Relaxed structures from a DFT study of a Si dangling bond (backed by two Si and one O) near the interface of HfO2 on Si(001)

They can include metastable forms and reference structures, such as a clean host or a free molecule. Learned potentials proposed many of the starting structures, and made any amorphous part.

A reaction's end (FH4Hf39O90Si104, net moment 1 μB), relaxed in r2SCAN:
238
Lattice="10.8885 0 0 0 10.8885 0 -0.3885 -0.5417 31.6355" pbc="T T T"
O 1.324 9.341 0.159
O 1.188 4.142 0.274
Si 7.637 8.377 0.382
Si 0.157 10.474 0.397
Si 5.36 10.707 0.425
Si 2.404 3.068 0.537
Si 10.866 5.185 0.648
Si 7.442 3.174 0.731
Si 5.825 4.968 0.721
Si 2.39 8.212 0.683
Si 1.233 1.309 1.671
Si 9.323 9.473 1.691
Si 6.533 1.332 1.839
Si 9.299 4.021 1.919
Si 3.97 4.101 1.924
Si 6.692 6.79 1.891
Si 3.925 9.496 1.872
Si 1.137 6.742 1.966
Si 8.009 -0.024 3.106
Si 10.722 2.597 3.137
Si 2.547 0.011 3.168
Si 5.278 8.12 3.222
Si 10.624 8.147 3.196
Si 5.213 2.653 3.278
Si 2.581 5.437 3.269
Si 8.047 5.466 3.289
Si 9.351 1.3 4.534
Si 1.183 4.01 4.525
Si 1.152 9.519 4.513
Si 6.66 9.511 4.522
Si 3.869 1.311 4.621
Si 6.622 4.059 4.566
Si 3.907 6.801 4.617
Si 9.376 6.8 4.649
Si 5.284 -0.047 5.913
Si 10.693 -0.041 5.916
Si 2.518 2.689 5.947
Si 7.999 2.684 5.897
Si 5.263 5.412 5.945
Si 10.749 5.394 5.923
Si 2.512 8.166 5.912
Si 7.979 8.164 5.94
Si 1.154 1.325 7.284
Si 6.635 1.328 7.278
Si 9.355 4.048 7.262
Si 3.893 4.052 7.304
Si 1.197 6.77 7.296
Si 6.623 6.792 7.285
Si 3.901 9.497 7.269
Si 9.345 9.502 7.306
Si 2.54 -0.03 8.616
Si 5.268 2.683 8.645
Si 10.701 2.699 8.637
Si 7.998 5.423 8.611
Si 5.243 8.131 8.64
Si 10.703 8.125 8.649
Si 7.982 -0.028 8.665
Si 2.551 5.419 8.677
Si 3.881 1.321 9.995
Si 9.352 1.35 10.005
Si 1.168 4.047 10.019
Si 6.635 4.081 9.975
Si 3.922 6.774 10.04
Si 9.344 6.756 10.009
Si 1.202 9.49 9.984
Si 6.59 9.491 10.008
Si 10.746 -0.015 11.324
Si 8.002 2.749 11.332
Si 7.934 8.089 11.344
Si 5.215 -0.039 11.37
Si 2.533 2.679 11.369
Si 5.281 5.395 11.39
Si 10.712 5.414 11.389
Si 2.55 8.142 11.374
Si 6.567 1.428 12.615
Si 9.337 9.494 12.575
Si 3.886 4.033 12.741
Si 1.217 6.761 12.74
Si 1.196 1.322 12.757
Si 9.353 4.064 12.765
Si 6.619 6.733 12.797
Si 3.874 9.484 12.787
Si 7.965 0.037 13.799
Si 10.674 8.16 13.956
Si -0.134 2.717 14.103
Si 5.251 2.7 14.114
Si 2.602 5.41 14.135
Si 5.207 8.076 14.137
Si 2.543 -0.013 14.18
Si 8.004 5.384 14.19
Si 6.672 9.585 15.149
Si 9.252 1.315 15.258
Si 9.469 6.778 15.419
Si 1.113 9.445 15.409
Si 3.977 1.303 15.561
Si 6.567 4.057 15.56
Si 3.911 6.722 15.647
Si 1.114 3.928 15.773
Si 8.111 8.354 16.436
Si 10.326 -0.27 16.554
Si 5.57 -0.006 16.747
Si 7.667 2.32 16.681
Si 2.007 7.679 16.656
Si 0.352 5.962 16.763
Si 2.959 2.939 16.932
H 0.211 3.271 16.852
Si 5.155 5.221 17.112
O 9.176 9.504 17.193
O 6.669 1.142 17.276
O 6.978 7.668 17.336
O 4.067 4.022 17.571
F 8.394 3.017 17.932
O 10.601 0.435 18.016
O 5.026 9.925 17.978
H 2.199 8.131 18.051
O 0.037 5.575 18.297
O 2.47 2.295 18.36
O 5.751 5.766 18.535
Hf 5.985 8.001 19.056
Hf 9.243 10.236 19.309
O 7.73 8.987 19.417
Hf 1.01 1.406 19.463
O 1.683 10.299 19.543
O 3.915 7.885 19.576
Hf 3.684 9.998 19.715
O 10.613 2.861 19.802
O 8.098 0.893 19.893
O 8.58 6.149 19.853
O 4.357 1.044 19.983
O 5.99 3.009 20.042
Hf 10.129 4.867 19.975
Hf 3.959 3.152 20.211
O 10.124 8.748 20.304
O 2.492 4.543 20.491
Hf 6.845 4.943 20.454
O 5.495 9.702 20.632
O 8.53 3.788 20.709
O 10.502 0.385 20.779
Hf 6.271 0.863 20.803
O 6.528 7.124 20.758
O 2.091 1.951 21.086
O 4.825 5.057 21.054
Hf 3.34 6.607 21.137
Hf 8.397 7.847 21.174
Hf 9.221 2.015 21.393
Hf 0.867 9.581 21.481
O 0.357 5.278 21.552
O 1.527 7.646 21.581
O 2.959 10.06 21.642
O 7.613 9.919 21.9
O 7.32 1.937 22.2
O 4.056 2.876 22.25
Hf 1.672 3.802 22.288
O 4.423 7.657 22.332
O 9.147 6.351 22.421
O 6.905 4.943 22.504
O -0.21 2.824 22.573
O 5.253 0.457 22.666
Hf 3.209 0.866 22.747
O 10.185 8.739 22.847
Hf 5.701 9.101 22.766
O 3.041 5.433 22.936
Hf 0.17 6.768 23.004
Hf 5.023 4.529 23.226
O 7.426 7.968 23.247
O 1.082 -0.25 23.27
O 9.242 0.768 23.401
O 2.055 2.255 23.694
Hf 8.627 9.762 23.722
Hf 7.845 6.012 24.021
Hf 0.223 1.478 24.098
Hf 6.786 1.49 24.107
O 0.872 5.044 24.066
O 1.645 7.733 24.349
O 5.992 3.251 24.417
O 3.312 -0.255 24.5
O 5.736 5.996 24.519
O 6.685 10.356 24.458
O 9.945 6.66 24.843
O 4.975 8.588 24.759
Hf 2.626 5.996 24.953
O 3.672 4.245 25.095
O 8.555 4.424 25.218
Hf 1.67 9.579 25.272
O 0.262 2.863 25.549
O 5.133 1.338 25.599
O 8.882 9.621 25.71
O 0.74 0.401 25.807
O 8.008 1.519 25.768
Hf 10.527 4.806 25.772
O 7.662 7.05 25.845
Hf 4.796 10.275 25.9
Hf 5.684 7.254 26.104
Hf 4.392 3 26.41
O 3.669 6.835 26.494
O 1.42 5.663 26.553
Hf 9.421 7.774 26.575
O 0.363 8.707 26.741
O 3.066 9.487 26.794
Hf 7.808 3.292 26.851
O 5.948 4.193 26.902
O 6.24 9.197 27.058
Hf 8.022 -0.133 27.312
O 2.52 2.697 27.349
Hf 0.491 1.829 27.368
O 9.784 3.384 27.363
O 9.902 5.994 27.515
O 4.507 0.325 27.944
O 9.83 0.499 27.87
O 7.104 1.702 28.018
Hf 2.344 6.674 28.123
O 6.13 6.733 28.117
O 8.907 8.9 28.22
O 1.445 0.224 28.56
O 7.835 4.325 28.749
O 3.686 5.293 28.682
Hf -0.059 9.723 28.694
O 4.744 2.954 28.774
Hf 3.134 9.934 28.813
Hf 5.868 4.891 28.887
Hf 10.101 4.629 29.024
O 1.652 8.466 29.011
O 0.542 2.98 29.098
O 6.948 -0.441 29.196
Hf 2.518 3.625 29.16
O 1.211 5.373 29.189
O 4.391 8.444 29.249
Hf 6.373 8.482 29.179
Hf 5.647 1.168 29.281
O 7.493 7.354 30.493
O 10.209 10.242 30.518
O 4.431 -0.031 30.648
O 2.784 2.429 30.744
O 5.36 4.866 30.802
H 7.265 2.294 30.887
O 9.772 5.123 30.917
H 2.654 6.989 31.166
O 6.09 9.017 31.582

A reaction's end (FH4Hf39O90Si104, net moment 1 μB), relaxed in r2SCAN:
238
Lattice="10.8885 0 0 0 10.8885 0 -0.3885 -0.5417 31.6355" pbc="T T T"
O 1.337 9.332 0.156
O 1.203 4.136 0.268
Si 7.646 8.368 0.37
Si 0.169 10.464 0.401
Si 5.372 10.704 0.424
Si 2.414 3.056 0.533
Si 7.457 3.162 0.728
Si 5.838 4.956 0.718
Si 10.878 5.173 0.651
Si 2.403 8.203 0.677
Si 1.248 1.296 1.673
Si 9.336 9.456 1.687
Si 6.553 1.32 1.839
Si 9.316 4.004 1.92
Si 3.987 4.082 1.921
Si 6.709 6.777 1.886
Si 3.942 9.483 1.868
Si 1.156 6.728 1.963
Si 8.027 -0.042 3.106
Si 10.739 2.581 3.14
Si 2.565 -0.005 3.167
Si 5.295 8.104 3.219
Si 10.641 8.131 3.194
Si 5.231 2.637 3.277
Si 2.6 5.42 3.265
Si 8.064 5.451 3.287
Si 9.371 1.277 4.536
Si 1.206 3.992 4.525
Si 1.171 9.5 4.512
Si 6.68 9.49 4.522
Si 3.89 1.291 4.621
Si 6.642 4.041 4.566
Si 3.928 6.781 4.615
Si 9.399 6.78 4.647
Si 5.306 -0.068 5.913
Si 10.715 -0.063 5.919
Si 2.541 2.669 5.947
Si 8.019 2.663 5.898
Si 5.284 5.391 5.946
Si 10.773 5.374 5.922
Si 2.534 8.144 5.911
Si 8.004 8.141 5.94
Si 1.18 1.304 7.284
Si 6.657 1.302 7.281
Si 3.918 4.027 7.307
Si 9.383 4.023 7.259
Si 1.22 6.748 7.299
Si 6.652 6.764 7.285
Si 3.925 9.473 7.267
Si 9.369 9.476 7.31
Si 2.567 -0.052 8.615
Si 10.726 2.674 8.639
Si 8.028 5.391 8.611
Si 5.274 8.107 8.634
Si 8.007 -0.054 8.668
Si 5.292 2.656 8.652
Si 2.574 5.393 8.679
Si 10.729 8.101 8.656
Si 3.903 1.291 10.003
Si 9.379 1.324 10.007
Si 1.193 4.018 10.025
Si 6.676 4.041 9.979
Si 3.959 6.745 10.028
Si 9.37 6.724 10.011
Si 1.23 9.473 9.986
Si 6.618 9.461 10.012
Si -0.117 -0.032 11.333
Si 7.962 8.055 11.348
Si 5.249 -0.065 11.375
Si 2.556 2.649 11.382
Si 8.033 2.705 11.355
Si 5.322 5.361 11.373
Si 10.733 5.379 11.397
Si 2.591 8.121 11.355
Si 6.603 1.376 12.649
Si 9.369 9.463 12.574
Si 3.954 3.992 12.718
Si 1.267 6.738 12.703
Si 1.207 1.303 12.786
Si 9.376 4.029 12.792
Si 6.652 6.687 12.797
Si 3.908 9.457 12.783
Si 8.002 -0.02 13.84
Si -0.159 8.132 13.925
Si 5.297 2.667 14.14
Si 2.654 5.372 14.078
Si 5.245 8.039 14.125
Si 2.566 -0.049 14.174
Si -0.117 2.7 14.169
Si 8.013 5.334 14.214
Si 6.699 9.513 15.197
Si 9.252 1.294 15.307
Si 9.529 6.743 15.366
Si 1.145 9.411 15.406
Si 1.32 4.067 15.519
Si 3.977 1.273 15.56
Si 6.604 3.993 15.634
Si 3.931 6.691 15.603
Si 8.198 8.291 16.452
Si 2.026 7.624 16.627
Si 10.364 10.59 16.555
Si 5.546 -0.071 16.747
Si 0.393 5.879 16.709
Si 7.682 2.241 16.8
Si 2.915 2.929 16.885
Si 5.113 5.186 17.098
O 9.226 9.463 17.2
O 6.64 1.039 17.32
O 7.239 7.446 17.453
O 4.017 3.997 17.572
F 8.212 5.16 17.656
H 7.841 6.084 17.665
O 10.607 0.423 18.017
H 2.227 8.053 18.028
O 5.006 9.829 17.962
O 2.347 2.291 18.276
O 0.102 5.516 18.256
O 5.648 5.808 18.522
Hf 5.963 8.001 19.04
Hf 9.216 10.26 19.297
O 7.679 9.042 19.4
Hf 0.984 1.411 19.466
O 3.898 7.903 19.592
O 1.659 10.3 19.559
Hf 3.663 10.009 19.718
O 10.577 2.87 19.766
O 8.08 0.937 19.866
O 4.346 1.065 19.923
Hf 10.116 4.897 19.919
O 8.613 6.231 19.949
O 5.969 3.047 20.025
Hf 3.945 3.179 20.216
O 10.087 8.784 20.311
Hf 6.823 4.972 20.446
O 2.474 4.569 20.487
O 8.501 3.811 20.625
O 5.465 9.725 20.638
O 6.497 7.152 20.732
O 10.469 0.409 20.782
Hf 6.255 0.875 20.785
O 2.087 1.982 21.068
O 4.808 5.077 21.058
Hf 3.321 6.63 21.14
Hf 8.376 7.887 21.192
Hf 9.195 2.053 21.363
O 0.309 5.299 21.528
Hf 0.843 9.605 21.483
O 1.502 7.669 21.583
O 2.945 10.091 21.647
O 7.578 9.973 21.901
O 7.3 1.972 22.172
O 4.054 2.893 22.246
Hf 1.636 3.835 22.274
O 4.406 7.677 22.337
O 6.896 4.977 22.487
O 9.122 6.399 22.466
O -0.24 2.847 22.554
O 5.234 0.493 22.655
Hf 3.189 0.897 22.752
O 10.155 8.772 22.849
Hf 5.665 9.139 22.772
O 3.018 5.448 22.933
Hf 0.145 6.79 23.005
Hf 5.011 4.552 23.224
O 7.388 8.008 23.239
O 1.06 -0.22 23.266
O 9.2 0.804 23.414
O 2.023 2.291 23.676
Hf 8.597 9.793 23.726
Hf 7.822 6.039 24.031
Hf 0.193 1.506 24.089
Hf 6.782 1.521 24.088
O 0.847 5.067 24.056
O 1.629 7.756 24.349
O 6.013 3.288 24.392
O 3.293 -0.218 24.501
O 5.714 6.026 24.514
O 6.652 10.389 24.463
O 4.944 8.62 24.762
Hf 2.608 6.013 24.949
O 9.937 6.687 24.86
O 3.665 4.263 25.095
O 8.537 4.454 25.219
Hf 1.654 9.603 25.272
O 0.24 2.886 25.542
O 5.112 1.383 25.588
O 8.859 9.646 25.71
O 0.718 0.427 25.798
O 7.985 1.541 25.77
Hf 10.508 4.831 25.774
O 7.639 7.084 25.842
Hf 4.786 10.315 25.898
Hf 5.659 7.286 26.103
Hf 4.365 3.022 26.428
O 1.405 5.677 26.549
O 3.649 6.852 26.492
Hf 9.404 7.798 26.577
O 0.344 8.735 26.738
Hf 7.787 3.313 26.847
O 3.054 9.513 26.788
O 5.931 4.213 26.899
O 6.22 9.225 27.056
Hf 8.004 -0.108 27.316
Hf 0.47 1.851 27.364
O 2.494 2.722 27.353
O 9.766 3.406 27.36
O 9.885 6.019 27.52
O 4.491 0.353 27.941
O 9.814 0.521 27.874
O 7.091 1.726 28.025
Hf 2.325 6.686 28.123
O 6.109 6.755 28.113
O 8.889 8.925 28.222
O 1.431 0.243 28.552
O 7.82 4.348 28.746
O 3.667 5.309 28.687
Hf -0.071 9.744 28.691
O 4.726 2.974 28.765
Hf 3.122 9.95 28.806
Hf 5.852 4.912 28.884
Hf 10.076 4.646 29.026
O 1.642 8.484 29.002
O 0.519 2.996 29.099
O 6.932 -0.42 29.194
Hf 2.493 3.641 29.168
O 1.19 5.389 29.188
O 4.383 8.469 29.248
Hf 6.367 8.5 29.181
Hf 5.631 1.19 29.286
O 7.491 7.35 30.477
O 10.216 10.241 30.525
O 4.438 -0.02 30.656
O 2.782 2.422 30.731
O 5.36 4.86 30.802
H 7.277 2.282 30.883
O 9.771 5.115 30.927
H 2.663 6.984 31.154
O 6.1 9.013 31.571

A reaction's end (FH4Hf39O90Si104, net moment 1 μB), relaxed in r2SCAN:
238
Lattice="10.8885 0 0 0 10.8885 0 -0.3885 -0.5417 31.6355" pbc="T T T"
O 1.324 9.335 0.155
O 1.193 4.138 0.269
Si 7.638 8.371 0.373
Si 0.16 10.471 0.398
Si 5.359 10.703 0.42
Si 2.407 3.063 0.535
Si 7.446 3.168 0.725
Si 5.829 4.963 0.717
Si 10.871 5.179 0.65
Si 2.391 8.208 0.677
Si 1.238 1.302 1.671
Si 9.325 9.465 1.685
Si 6.538 1.325 1.833
Si 9.305 4.011 1.917
Si 3.976 4.093 1.92
Si 6.697 6.783 1.887
Si 3.928 9.488 1.867
Si 1.144 6.735 1.964
Si 8.013 -0.034 3.101
Si 10.727 2.588 3.137
Si 2.552 0.002 3.167
Si 5.282 8.111 3.218
Si 10.628 8.139 3.191
Si 5.218 2.644 3.273
Si 2.588 5.428 3.265
Si 8.052 5.457 3.286
Si 9.355 1.287 4.532
Si 1.192 4.001 4.522
Si 1.157 9.508 4.51
Si 6.666 9.5 4.517
Si 3.876 1.3 4.618
Si 6.628 4.048 4.564
Si 3.913 6.79 4.615
Si 9.384 6.789 4.644
Si 5.29 -0.059 5.909
Si 10.699 -0.054 5.915
Si 2.525 2.678 5.943
Si 8.004 2.671 5.895
Si 5.269 5.399 5.943
Si 10.758 5.383 5.918
Si 2.518 8.153 5.91
Si 7.987 8.152 5.934
Si 1.163 1.314 7.279
Si 6.64 1.312 7.278
Si 3.901 4.037 7.304
Si 9.367 4.034 7.254
Si 1.203 6.757 7.297
Si 6.634 6.778 7.28
Si 3.909 9.484 7.264
Si 9.351 9.486 7.306
Si 2.55 -0.04 8.61
Si 5.274 2.666 8.647
Si 10.708 2.685 8.634
Si 8.012 5.407 8.602
Si 5.254 8.117 8.632
Si 7.988 -0.045 8.665
Si 2.555 5.401 8.676
Si 10.709 8.111 8.652
Si 3.885 1.303 10
Si 9.359 1.336 10
Si 1.175 4.026 10.022
Si 6.658 4.06 9.965
Si 9.352 6.734 10.01
Si 3.936 6.757 10.026
Si 1.211 9.485 9.977
Si 6.599 9.47 10.011
Si -0.135 -0.021 11.323
Si 8.015 2.729 11.339
Si 7.94 8.062 11.348
Si 5.228 -0.054 11.371
Si 2.535 2.657 11.382
Si 5.301 5.372 11.365
Si 10.717 5.389 11.395
Si 2.564 8.133 11.351
Si 6.578 1.41 12.625
Si 9.346 9.48 12.564
Si 3.929 4.009 12.713
Si 1.241 6.753 12.708
Si 1.186 1.306 12.785
Si 9.36 4.04 12.787
Si 6.623 6.694 12.795
Si 3.882 9.465 12.778
Si 7.983 0.022 13.804
Si 10.692 8.145 13.926
Si 5.267 2.679 14.128
Si 2.644 5.397 14.081
Si 5.218 8.052 14.121
Si 2.538 -0.05 14.178
Si -0.134 2.707 14.166
Si 7.985 5.334 14.205
Si 6.681 9.552 15.136
Si 9.238 1.296 15.301
Si 9.473 6.762 15.361
Si 1.12 9.4 15.417
Si 1.321 4.068 15.509
Si 3.956 1.278 15.551
Si 6.594 3.976 15.619
Si 3.931 6.695 15.627
Si 8.127 8.325 16.43
Si 10.337 10.586 16.554
Si 5.52 -0.081 16.726
Si 0.359 5.879 16.658
Si 2.006 7.613 16.653
Si 7.655 2.216 16.792
Si 2.922 2.941 16.889
Si 5.151 5.185 17.106
O 9.187 9.472 17.197
O 6.616 1.017 17.316
O 7.008 7.641 17.348
O 4.034 3.999 17.576
F 8.387 4.731 17.725
H 9.285 5.131 17.766
O 4.968 9.842 17.95
O 10.604 0.412 18.016
O -0.191 5.439 18.143
H 2.171 8.035 18.062
O 2.346 2.308 18.281
O 5.703 5.773 18.535
Hf 5.967 8.004 19.029
Hf 9.223 10.244 19.301
O 7.705 9.007 19.417
Hf 0.991 1.402 19.464
O 3.897 7.897 19.588
O 1.671 10.3 19.552
Hf 3.674 10.008 19.711
O 10.575 2.856 19.774
O 8.093 0.925 19.876
O 4.346 1.069 19.927
O 8.627 6.197 19.929
O 5.987 3.033 20.034
Hf 10.12 4.859 20.019
Hf 3.954 3.18 20.202
O 10.108 8.769 20.313
Hf 6.838 4.973 20.427
O 2.48 4.567 20.475
O 5.482 9.73 20.627
O 8.527 3.81 20.713
O 6.519 7.133 20.731
O 10.484 0.393 20.784
Hf 6.26 0.885 20.779
O 4.82 5.072 21.047
O 2.09 1.975 21.069
Hf 3.341 6.63 21.142
Hf 8.384 7.866 21.182
Hf 9.21 2.016 21.394
Hf 0.858 9.597 21.484
O 0.362 5.296 21.562
O 1.521 7.663 21.586
O 2.955 10.081 21.644
O 7.6 9.956 21.902
O 7.311 1.954 22.183
O 4.04 2.905 22.24
Hf 1.684 3.819 22.293
O 4.43 7.676 22.334
O 6.903 4.984 22.484
O 9.153 6.381 22.456
O -0.207 2.838 22.554
O 5.242 0.491 22.651
Hf 3.199 0.884 22.748
Hf 5.689 9.138 22.766
O 3.042 5.449 22.938
O 10.185 8.767 22.863
Hf 0.172 6.792 23.021
Hf 5.03 4.553 23.218
O 7.414 7.994 23.238
O 1.081 -0.22 23.265
O 9.228 0.796 23.402
O 2.049 2.279 23.693
Hf 8.617 9.782 23.722
Hf 7.841 6.03 24.024
Hf 0.215 1.502 24.097
Hf 6.786 1.512 24.096
O 0.874 5.061 24.073
O 6.013 3.278 24.388
O 1.65 7.751 24.355
O 3.309 -0.231 24.498
O 5.73 6.016 24.518
O 6.668 10.379 24.453
O 4.965 8.612 24.76
O 9.954 6.682 24.861
Hf 2.63 6.007 24.961
O 3.677 4.257 25.101
O 8.555 4.447 25.22
Hf 1.668 9.599 25.275
O 0.257 2.883 25.548
O 5.128 1.37 25.591
O 8.869 9.642 25.71
O 0.734 0.423 25.802
O 8 1.536 25.767
Hf 10.527 4.829 25.78
O 7.658 7.077 25.839
Hf 4.795 10.303 25.899
Hf 5.68 7.279 26.102
Hf 4.38 3.013 26.428
O 3.67 6.852 26.499
O 1.423 5.68 26.56
Hf 9.417 7.795 26.579
O 0.355 8.734 26.738
Hf 7.805 3.307 26.849
O 3.063 9.51 26.791
O 5.947 4.202 26.9
O 6.234 9.218 27.057
Hf 8.017 -0.116 27.318
Hf 0.484 1.847 27.369
O 2.51 2.716 27.356
O 9.782 3.405 27.364
O 9.899 6.016 27.523
O 4.504 0.346 27.942
O 9.826 0.518 27.872
O 7.103 1.717 28.023
Hf 2.349 6.69 28.133
O 6.129 6.748 28.112
O 8.903 8.922 28.222
O 1.443 0.242 28.556
O 7.834 4.34 28.748
O 3.685 5.303 28.686
Hf -0.061 9.742 28.694
O 4.741 2.968 28.771
Hf 3.132 9.951 28.813
Hf 5.868 4.906 28.885
Hf 10.096 4.646 29.028
O 1.649 8.486 29.007
O 0.535 2.996 29.101
O 6.941 -0.429 29.198
Hf 2.51 3.64 29.169
O 1.209 5.389 29.195
O 4.38 8.448 29.235
Hf 6.365 8.493 29.181
Hf 5.646 1.183 29.286
O 7.489 7.352 30.481
O 10.213 10.251 30.521
O 4.428 -0.033 30.643
O 2.784 2.427 30.738
O 5.363 4.867 30.8
H 7.266 2.29 30.879
O 9.772 5.124 30.924
H 2.654 6.989 31.156
O 6.087 9.011 31.569

A reaction's end (FH4Hf39O90Si104, net moment 1 μB), relaxed in r2SCAN:
238
Lattice="10.8885 0 0 0 10.8885 0 -0.3885 -0.5417 31.6355" pbc="T T T"
O 1.336 9.342 0.156
O 1.202 4.142 0.271
Si 7.648 8.374 0.377
Si 0.168 10.472 0.399
Si 5.372 10.708 0.426
Si 2.415 3.065 0.532
Si 10.879 5.182 0.648
Si 7.455 3.173 0.725
Si 5.835 4.966 0.72
Si 2.403 8.213 0.677
Si 1.246 1.305 1.669
Si 9.336 9.467 1.687
Si 6.55 1.33 1.835
Si 9.313 4.016 1.917
Si 3.984 4.094 1.921
Si 6.706 6.787 1.889
Si 3.94 9.492 1.87
Si 1.153 6.739 1.96
Si 8.025 -0.029 3.101
Si 10.737 2.593 3.135
Si 2.562 0.006 3.165
Si 5.293 8.116 3.218
Si 10.639 8.143 3.191
Si 5.229 2.647 3.273
Si 2.597 5.433 3.262
Si 8.062 5.462 3.285
Si 9.367 1.292 4.529
Si 1.202 4.006 4.519
Si 1.168 9.514 4.508
Si 6.677 9.507 4.516
Si 3.886 1.305 4.616
Si 6.639 4.053 4.561
Si 3.923 6.795 4.612
Si 9.395 6.794 4.642
Si 5.303 -0.052 5.906
Si 10.711 -0.048 5.912
Si 2.537 2.685 5.94
Si 8.017 2.677 5.891
Si 5.279 5.404 5.938
Si 10.769 5.39 5.915
Si 2.529 8.16 5.907
Si 7.999 8.158 5.931
Si 1.175 1.321 7.275
Si 6.653 1.321 7.272
Si 3.911 4.045 7.3
Si 9.381 4.039 7.251
Si 1.213 6.765 7.292
Si 6.645 6.781 7.271
Si 3.922 9.491 7.259
Si 9.363 9.493 7.302
Si 2.561 -0.034 8.605
Si 5.287 2.676 8.641
Si 10.726 2.693 8.632
Si 8.025 5.413 8.594
Si 5.265 8.119 8.622
Si 10.722 8.119 8.648
Si 8.001 -0.034 8.657
Si 2.565 5.412 8.671
Si 3.898 1.313 9.991
Si 9.376 1.344 9.994
Si 1.19 4.039 10.023
Si 6.668 4.072 9.958
Si 9.365 6.739 10.002
Si 3.941 6.77 10.021
Si 1.223 9.493 9.975
Si 6.613 9.473 9.992
Si 5.23 -0.063 11.348
Si -0.118 -0.01 11.32
Si 8.03 2.741 11.324
Si 7.956 8.073 11.331
Si 2.559 2.668 11.38
Si 5.312 5.39 11.354
Si 10.729 5.402 11.394
Si 2.571 8.143 11.354
Si 6.601 1.392 12.583
Si 9.373 9.472 12.552
Si 3.958 4.029 12.718
Si 1.252 6.762 12.716
Si 1.208 1.323 12.779
Si 9.368 4.048 12.779
Si 6.62 6.73 12.775
Si 3.888 9.482 12.78
Si 7.987 -0.005 13.771
Si -0.169 8.167 13.945
Si 5.261 2.614 14.058
Si 2.649 5.397 14.088
Si 5.219 8.073 14.128
Si 2.559 -0.023 14.185
Si -0.119 2.718 14.153
Si 8.014 5.405 14.154
Si 6.681 9.575 15.145
Si 9.247 1.274 15.236
Si 9.482 6.793 15.371
Si 1.134 9.435 15.427
Si 1.306 4.087 15.515
Si 3.977 1.314 15.564
Si 3.911 6.721 15.62
Si 6.984 4.366 16.036
Si 8.11 8.334 16.441
Si 1.978 7.619 16.644
Si 10.327 10.598 16.558
Si 5.552 -0.026 16.738
Si 7.709 2.238 16.722
Si 0.324 5.87 16.701
Si 2.918 2.974 16.888
H 7.978 4.971 17.018
Si 5.112 5.27 17.158
O 9.179 9.484 17.198
O 6.656 1.101 17.285
O 6.976 7.659 17.351
O 4.034 4.036 17.549
O 10.589 0.433 18.014
F 8.588 2.679 17.988
O 5.004 9.903 17.965
H 2.183 8.03 18.051
O -0.026 5.437 18.217
O 2.353 2.32 18.274
O 5.619 5.845 18.608
Hf 5.963 8.016 19.065
Hf 9.23 10.24 19.311
O 7.719 8.992 19.422
Hf 0.995 1.413 19.465
O 1.668 10.307 19.543
O 3.887 7.923 19.6
Hf 3.669 10.021 19.711
O 10.607 2.863 19.842
O 8.076 0.879 19.924
O 4.346 1.077 19.939
O 8.556 6.166 19.859
O 5.981 3.048 20.03
Hf 10.097 4.869 19.958
Hf 3.956 3.179 20.237
O 10.116 8.755 20.306
O 2.487 4.567 20.49
Hf 6.827 4.972 20.481
O 5.482 9.734 20.631
O 8.505 3.793 20.69
O 10.488 0.391 20.785
Hf 6.246 0.886 20.804
O 6.509 7.158 20.788
O 2.097 1.977 21.073
O 4.814 5.071 21.097
Hf 3.329 6.628 21.146
Hf 8.383 7.87 21.187
Hf 9.204 2.023 21.396
O 0.333 5.296 21.532
Hf 0.854 9.594 21.483
O 1.514 7.658 21.589
O 2.944 10.088 21.64
O 7.603 9.912 21.91
O 7.299 1.956 22.204
O 4.071 2.873 22.258
Hf 1.638 3.822 22.276
O 9.129 6.362 22.427
O 4.4 7.678 22.35
O 6.899 4.943 22.522
O -0.236 2.842 22.583
O 5.239 0.463 22.667
Hf 3.195 0.877 22.759
O 10.171 8.751 22.848
Hf 5.695 9.111 22.769
O 3.019 5.439 22.94
Hf 0.151 6.78 23.002
Hf 5.007 4.539 23.245
O 1.07 -0.235 23.272
O 7.418 7.979 23.272
O 9.225 0.782 23.402
O 2.035 2.278 23.681
Hf 8.615 9.773 23.733
Hf 7.835 6.025 24.032
Hf 0.209 1.492 24.1
Hf 6.777 1.503 24.112
O 0.85 5.057 24.061
O 5.98 3.263 24.439
O 1.629 7.746 24.352
O 3.298 -0.239 24.508
O 5.724 6.011 24.524
O 6.676 10.371 24.46
O 9.93 6.674 24.848
O 4.967 8.603 24.766
Hf 2.609 6.009 24.952
O 3.661 4.259 25.099
O 8.547 4.433 25.223
Hf 1.659 9.589 25.279
O 5.124 1.347 25.605
O 0.257 2.874 25.553
O 8.871 9.629 25.719
O 0.725 0.411 25.807
O 8.002 1.53 25.772
Hf 10.516 4.816 25.774
O 7.65 7.052 25.863
Hf 4.787 10.287 25.908
Hf 5.672 7.267 26.111
Hf 4.391 3.014 26.411
O 3.657 6.844 26.494
O 1.408 5.672 26.552
Hf 9.409 7.782 26.584
O 0.353 8.717 26.747
O 3.057 9.496 26.799
Hf 7.8 3.303 26.855
O 5.943 4.211 26.907
O 6.233 9.21 27.063
Hf 8.014 -0.121 27.319
O 2.514 2.708 27.349
Hf 0.484 1.839 27.371
O 9.776 3.392 27.366
O 9.895 6.002 27.519
O 9.823 0.509 27.876
O 4.498 0.334 27.951
O 7.095 1.714 28.021
Hf 2.333 6.68 28.124
O 6.117 6.746 28.124
O 8.898 8.91 28.227
O 1.439 0.232 28.561
O 3.678 5.303 28.686
Hf -0.064 9.732 28.695
O 4.739 2.966 28.771
O 7.83 4.336 28.753
Hf 3.128 9.94 28.818
Hf 5.862 4.904 28.89
Hf 10.093 4.636 29.027
O 1.648 8.473 29.012
O 0.537 2.987 29.101
O 6.943 -0.427 29.201
Hf 2.514 3.633 29.16
O 1.203 5.38 29.189
Hf 6.373 8.494 29.185
Hf 5.638 1.18 29.285
O 4.39 8.459 29.258
O 7.498 7.353 30.486
O 10.213 10.244 30.523
O 4.436 -0.023 30.657
O 2.789 2.427 30.736
O 5.357 4.869 30.805
H 7.276 2.295 30.881
O 9.775 5.122 30.923
H 2.663 6.992 31.157
O 6.101 9.017 31.578
